Relaxed crystal structures

Gd2Au (Pnma), relaxed in r2SCAN:
{"group": "Pnma", "cell": {"a": 7.185, "b": 4.974, "c": 9.086}, "sites": [["Gd", "4c", 0.0127, 0.25, 0.1745], ["Gd", "4c", 0.1463, 0.25, 0.5827], ["Au", "4c", 0.2384, 0.25, 0.9002]]}

WCoB (Pnma), relaxed in PBE:
{"group": "Pnma", "cell": {"a": 5.731, "b": 3.253, "c": 6.618}, "sites": [["W", "4c", 0.0274, 0.25, 0.1747], ["Co", "4c", 0.143, 0.25, 0.5579], ["B", "4c", 0.2697, 0.25, 0.8743]]}

TaRhB (Pnma), relaxed in r2SCAN:
{"group": "Pnma", "cell": {"a": 6.086, "b": 3.432, "c": 7.018}, "sites": [["Ta", "4c", 0.0242, 0.25, 0.1774], ["Rh", "4c", 0.152, 0.25, 0.5615], ["B", "4c", 0.2615, 0.25, 0.8706]]}
